Relaxed structures from a DFT study of Mg at the Σ7 (321)[-111] symmetric tilt grain boundary in fcc Cu

They can include metastable forms and reference structures, such as a clean host or a free molecule. Learned potentials proposed many of the starting structures, and made any amorphous part.

A slab (200 Cu and 1 Mg atoms), relaxed in r2SCAN with the first 32 atoms held:
201
Lattice="8.2576 -3.8621 0 8.2576 7.7243 0 0 0 36.37" pbc="T T F"
Cu 4.974 -0.899 16.291
Cu 11.168 -0.899 16.291
Cu 9.103 2.963 16.291
Cu 15.297 2.963 16.291
Cu 6.921 -2.365 17.173
Cu 4.856 1.497 17.173
Cu 11.05 1.497 17.173
Cu 8.985 5.359 17.173
Cu 0.884 0.216 17.443
Cu 7.078 0.216 17.443
Cu 5.014 4.078 17.443
Cu 11.207 4.078 17.443
Cu 2.869 -1.207 17.562
Cu 9.063 -1.207 17.562
Cu 6.998 2.655 17.562
Cu 13.192 2.655 17.562
Cu 5.237 -0.889 18.631
Cu 11.431 -0.889 18.631
Cu 9.366 2.973 18.631
Cu 15.559 2.973 18.631
Cu 3.312 0.571 19.028
Cu 9.506 0.571 19.028
Cu 7.441 4.433 19.028
Cu 13.635 4.433 19.028
Cu 9.502 -2.153 19.629
Cu 7.438 1.709 19.629
Cu 13.631 1.709 19.629
Cu 11.566 5.571 19.629
Cu 7.442 -0.772 19.793
Cu 5.377 3.09 19.793
Cu 11.571 3.09 19.793
Cu 9.506 6.952 19.793
Mg 6.888 -1.533 5.722
Cu 9.117 -2.846 6.492
Cu 7.078 1.042 6.489
Cu 13.242 1.035 6.501
Cu 11.171 4.879 6.497
Cu 9.08 -0.378 6.844
Cu 2.88 -0.381 6.896
Cu 7.019 3.497 6.896
Cu 13.229 3.512 6.874
Cu 2.891 2.116 7.301
Cu 9.098 2.126 7.305
Cu 7.024 5.977 7.303
Cu 4.905 -1.761 7.354
Cu 4.949 0.722 7.715
Cu 11.133 0.719 7.744
Cu 7.01 -3.163 7.77
Cu 9.072 4.584 7.754
Cu 4.934 3.173 8.209
Cu 11.138 3.173 8.217
Cu 9.062 7.031 8.228
Cu 6.982 -0.663 8.256
Cu 9.074 -2.026 8.771
Cu 7.005 1.846 8.764
Cu 13.196 1.836 8.753
Cu 11.109 5.682 8.776
Cu 2.892 0.455 9.211
Cu 9.085 0.457 9.208
Cu 7.02 4.324 9.224
Cu 13.205 4.31 9.249
Cu 4.948 -0.921 9.71
Cu 11.154 -0.919 9.683
Cu 9.092 2.941 9.692
Cu 15.279 2.934 9.701
Cu 7.018 -2.303 10.165
Cu 4.958 1.556 10.156
Cu 11.15 1.557 10.165
Cu 9.076 5.415 10.184
Cu 0.83 0.165 10.641
Cu 7.027 0.174 10.645
Cu 4.96 4.025 10.634
Cu 11.147 4.023 10.65
Cu 2.893 -1.209 11.134
Cu 9.095 -1.204 11.135
Cu 13.217 2.645 11.136
Cu 7.028 2.655 11.134
Cu 2.899 1.278 11.585
Cu 9.094 1.278 11.593
Cu 7.022 5.136 11.604
Cu 13.218 5.138 11.61
Cu 4.962 -0.091 12.081
Cu 11.155 -0.094 12.074
Cu 9.088 3.765 12.085
Cu 15.282 3.768 12.078
Cu 7.034 -1.478 12.565
Cu 4.969 2.383 12.567
Cu 11.161 2.381 12.575
Cu 9.095 6.246 12.577
Cu 9.092 -2.876 13.031
Cu 7.03 0.987 13.036
Cu 13.219 0.981 13.035
Cu 11.154 4.846 13.036
Cu 2.897 -0.371 13.522
Cu 9.092 -0.371 13.528
Cu 7.025 3.488 13.528
Cu 13.219 3.487 13.527
Cu 4.971 -1.743 13.965
Cu 2.907 2.118 13.958
Cu 9.1 2.117 13.964
Cu 7.034 5.981 13.962
Cu 7.027 -3.118 14.479
Cu 4.962 0.744 14.478
Cu 11.155 0.742 14.48
Cu 9.09 4.605 14.483
Cu 7.052 -0.684 15.015
Cu 4.987 3.177 15.02
Cu 11.181 3.177 15.022
Cu 9.117 7.041 15.021
Cu 9.083 -2.076 15.37
Cu 7.017 1.785 15.373
Cu 13.21 1.783 15.372
Cu 11.145 5.648 15.371
Cu 2.908 0.519 15.897
Cu 9.101 0.52 15.903
Cu 7.036 4.381 15.899
Cu 13.229 4.381 15.9
Cu 7.444 -3.176 20.478
Cu 5.38 0.686 20.478
Cu 11.573 0.687 20.479
Cu 9.509 4.548 20.479
Cu 5.397 -1.774 20.981
Cu 3.333 2.089 20.981
Cu 9.527 2.088 20.981
Cu 7.462 5.951 20.98
Cu 3.298 -0.412 21.389
Cu 9.491 -0.412 21.389
Cu 7.426 3.45 21.388
Cu 13.62 3.45 21.389
Cu 1.249 0.926 21.916
Cu 7.442 0.926 21.916
Cu 5.378 4.789 21.917
Cu 11.571 4.788 21.917
Cu 7.451 -1.522 22.347
Cu 5.387 2.341 22.347
Cu 11.58 2.341 22.348
Cu 9.516 6.203 22.348
Cu 5.368 -0.14 22.867
Cu 11.562 -0.14 22.868
Cu 9.497 3.722 22.867
Cu 15.69 3.722 22.867
Cu 3.312 1.233 23.336
Cu 9.505 1.233 23.336
Cu 7.441 5.095 23.335
Cu 13.634 5.095 23.336
Cu 3.306 -1.25 23.793
Cu 9.499 -1.25 23.793
Cu 7.435 2.612 23.793
Cu 13.628 2.613 23.794
Cu 1.244 0.123 24.289
Cu 7.437 0.123 24.289
Cu 5.373 3.985 24.289
Cu 11.566 3.985 24.29
Cu 7.437 -2.35 24.763
Cu 5.372 1.512 24.763
Cu 11.566 1.512 24.763
Cu 9.501 5.374 24.763
Cu 5.37 -0.977 25.247
Cu 3.305 2.885 25.247
Cu 9.499 2.885 25.247
Cu 7.434 6.747 25.247
Cu 3.304 0.396 25.724
Cu 9.498 0.395 25.724
Cu 7.433 4.258 25.724
Cu 13.627 4.258 25.725
Cu 9.492 -2.076 26.192
Cu 7.427 1.785 26.192
Cu 13.621 1.786 26.192
Cu 11.556 5.648 26.192
Cu 7.432 -0.692 26.676
Cu 5.368 3.171 26.677
Cu 11.561 3.17 26.677
Cu 9.497 7.033 26.677
Cu 7.426 -3.171 27.141
Cu 5.362 0.691 27.142
Cu 11.555 0.69 27.142
Cu 9.491 4.552 27.142
Cu 5.342 -1.804 27.608
Cu 3.278 2.058 27.608
Cu 9.471 2.057 27.608
Cu 7.407 5.92 27.608
Cu 3.271 -0.461 28.145
Cu 9.465 -0.461 28.145
Cu 7.4 3.401 28.144
Cu 13.593 3.401 28.145
Cu 1.22 0.952 28.613
Cu 7.413 0.952 28.614
Cu 5.348 4.814 28.614
Cu 11.542 4.814 28.614
Cu 7.425 -1.517 29.061
Cu 5.361 2.345 29.062
Cu 11.554 2.345 29.062
Cu 9.489 6.207 29.061
Cu 5.358 -0.146 29.467
Cu 11.551 -0.146 29.467
Cu 9.486 3.715 29.466
Cu 15.68 3.716 29.466
Cu 3.328 1.247 29.863
Cu 9.521 1.247 29.864
Cu 7.456 5.109 29.862
Cu 13.65 5.109 29.864

A slab (199 Cu and 1 Mg atoms), relaxed in r2SCAN with the first 32 atoms held:
200
Lattice="8.2576 -3.8621 0 8.2576 7.7243 0 0 0 36.37" pbc="T T F"
Cu 4.974 -0.899 16.291
Cu 11.168 -0.899 16.291
Cu 9.103 2.963 16.291
Cu 15.297 2.963 16.291
Cu 6.921 -2.365 17.173
Cu 4.856 1.497 17.173
Cu 11.05 1.497 17.173
Cu 8.985 5.359 17.173
Cu 0.884 0.216 17.443
Cu 7.078 0.216 17.443
Cu 5.014 4.078 17.443
Cu 11.207 4.078 17.443
Cu 2.869 -1.207 17.562
Cu 9.063 -1.207 17.562
Cu 6.998 2.655 17.562
Cu 13.192 2.655 17.562
Cu 5.237 -0.889 18.631
Cu 11.431 -0.889 18.631
Cu 9.366 2.973 18.631
Cu 15.559 2.973 18.631
Cu 3.312 0.571 19.028
Cu 9.506 0.571 19.028
Cu 7.441 4.433 19.028
Cu 13.635 4.433 19.028
Cu 9.502 -2.153 19.629
Cu 7.438 1.709 19.629
Cu 13.631 1.709 19.629
Cu 11.566 5.571 19.629
Cu 7.442 -0.772 19.793
Cu 5.377 3.09 19.793
Cu 11.571 3.09 19.793
Cu 9.506 6.952 19.793
Cu 9.112 -2.841 6.509
Cu 7.048 1.021 6.509
Cu 13.241 1.021 6.509
Cu 11.176 4.883 6.509
Cu 2.885 -0.374 6.902
Cu 9.079 -0.374 6.901
Cu 7.015 3.488 6.901
Cu 13.208 3.488 6.902
Cu 4.95 -1.745 7.311
Cu 2.886 2.117 7.312
Cu 9.079 2.117 7.311
Cu 7.015 5.979 7.311
Cu 7.003 -3.139 7.755
Cu 4.939 0.723 7.756
Cu 11.132 0.723 7.755
Cu 9.068 4.585 7.755
Cu 6.99 -0.69 8.222
Cu 4.926 3.172 8.222
Cu 11.119 3.172 8.223
Cu 9.054 7.034 8.222
Cu 9.06 -2.031 8.763
Cu 6.996 1.831 8.763
Cu 13.189 1.831 8.763
Cu 11.125 5.693 8.764
Cu 2.885 0.46 9.226
Cu 9.079 0.46 9.226
Cu 7.014 4.322 9.226
Cu 13.208 4.322 9.227
Cu 4.956 -0.919 9.696
Cu 11.148 -0.919 9.696
Cu 9.084 2.943 9.696
Cu 15.278 2.943 9.696
Cu 7.016 -2.303 10.173
Cu 4.952 1.559 10.173
Cu 11.145 1.559 10.172
Cu 9.081 5.421 10.173
Cu 0.827 0.166 10.643
Cu 7.021 0.166 10.643
Cu 4.956 4.028 10.643
Cu 11.149 4.028 10.643
Cu 2.895 -1.209 11.13
Cu 9.089 -1.209 11.13
Cu 7.024 2.653 11.13
Cu 13.217 2.653 11.13
Cu 2.896 1.278 11.598
Cu 9.089 1.278 11.598
Cu 7.024 5.14 11.598
Cu 13.218 5.14 11.598
Cu 4.959 -0.094 12.081
Cu 11.152 -0.094 12.081
Cu 9.088 3.768 12.081
Cu 15.281 3.768 12.081
Cu 7.031 -1.478 12.573
Cu 4.966 2.384 12.574
Cu 11.16 2.384 12.574
Cu 9.095 6.246 12.574
Cu 9.09 -2.877 13.034
Cu 7.025 0.985 13.033
Cu 13.219 0.985 13.034
Cu 11.154 4.848 13.033
Cu 2.896 -0.373 13.524
Cu 9.089 -0.373 13.523
Cu 7.024 3.489 13.523
Cu 13.218 3.49 13.523
Cu 4.97 -1.743 13.964
Cu 2.905 2.119 13.963
Cu 9.099 2.119 13.963
Cu 7.034 5.981 13.963
Cu 7.026 -3.118 14.481
Cu 4.961 0.744 14.481
Cu 11.155 0.744 14.481
Cu 9.09 4.607 14.481
Cu 7.052 -0.683 15.02
Cu 4.987 3.179 15.02
Cu 11.181 3.179 15.02
Cu 9.116 7.041 15.021
Cu 9.081 -2.077 15.37
Cu 7.016 1.785 15.37
Cu 13.21 1.786 15.371
Cu 11.146 5.647 15.37
Cu 2.907 0.518 15.898
Cu 9.1 0.519 15.897
Cu 7.036 4.381 15.898
Cu 13.229 4.381 15.898
Cu 7.444 -3.174 20.477
Cu 5.379 0.687 20.478
Cu 11.573 0.688 20.477
Cu 9.509 4.55 20.476
Cu 5.397 -1.773 20.982
Cu 3.332 2.089 20.98
Cu 9.525 2.089 20.98
Cu 7.461 5.952 20.98
Cu 3.298 -0.411 21.389
Cu 9.489 -0.412 21.389
Cu 7.425 3.451 21.389
Cu 13.62 3.452 21.39
Cu 1.248 0.927 21.914
Cu 7.44 0.925 21.917
Cu 5.377 4.79 21.918
Cu 11.572 4.79 21.918
Cu 7.449 -1.521 22.349
Cu 5.384 2.341 22.345
Cu 11.579 2.343 22.346
Cu 9.516 6.204 22.346
Cu 5.367 -0.139 22.87
Cu 11.559 -0.139 22.864
Cu 9.496 3.723 22.863
Cu 15.689 3.725 22.867
Cu 3.31 1.235 23.333
Cu 9.502 1.233 23.334
Cu 7.44 5.099 23.334
Cu 13.635 5.099 23.343
Cu 9.495 -1.25 23.791
Cu 3.307 -1.248 23.794
Cu 7.431 2.612 23.792
Cu 13.628 2.617 23.795
Cu 1.241 0.125 24.284
Cu 7.433 0.122 24.293
Cu 5.369 3.986 24.287
Cu 11.568 3.988 24.29
Cu 7.436 -2.347 24.772
Cu 5.367 1.513 24.762
Cu 11.563 1.514 24.758
Cu 9.501 5.376 24.758
Cu 3.301 2.887 25.241
Cu 9.495 2.888 25.237
Cu 7.432 6.753 25.247
Cu 5.372 -0.975 25.258
Cu 3.299 0.395 25.721
Cu 9.491 0.396 25.717
Cu 7.431 4.263 25.716
Cu 13.63 4.265 25.736
Cu 9.484 -2.078 26.19
Cu 7.423 1.785 26.189
Cu 13.621 1.79 26.188
Cu 11.558 5.648 26.191
Cu 7.429 -0.696 26.713
Cu 5.365 3.172 26.674
Cu 11.558 3.172 26.672
Cu 9.489 7.026 26.668
Cu 5.358 0.689 27.143
Cu 11.563 0.697 27.131
Cu 9.486 4.555 27.136
Cu 7.425 -3.154 27.168
Cu 5.353 -1.796 27.629
Cu 3.283 2.056 27.597
Cu 9.468 2.067 27.591
Cu 7.399 5.927 27.607
Cu 3.269 -0.471 28.138
Cu 9.487 -0.451 28.101
Cu 7.39 3.422 28.128
Cu 13.588 3.41 28.142
Cu 1.229 0.919 28.584
Cu 7.387 0.996 28.604
Cu 5.338 4.824 28.617
Cu 11.535 4.812 28.608
Cu 11.538 2.343 29.056
Cu 5.341 2.359 29.065
Cu 9.481 6.196 29.061
Cu 5.312 -0.125 29.475
Cu 11.534 -0.141 29.465
Cu 9.477 3.704 29.46
Cu 15.665 3.687 29.481
Mg 7.678 -1.37 29.716
Cu 9.487 1.22 29.844
Cu 3.284 1.265 29.861
Cu 7.449 5.09 29.868
Cu 13.638 5.109 29.874
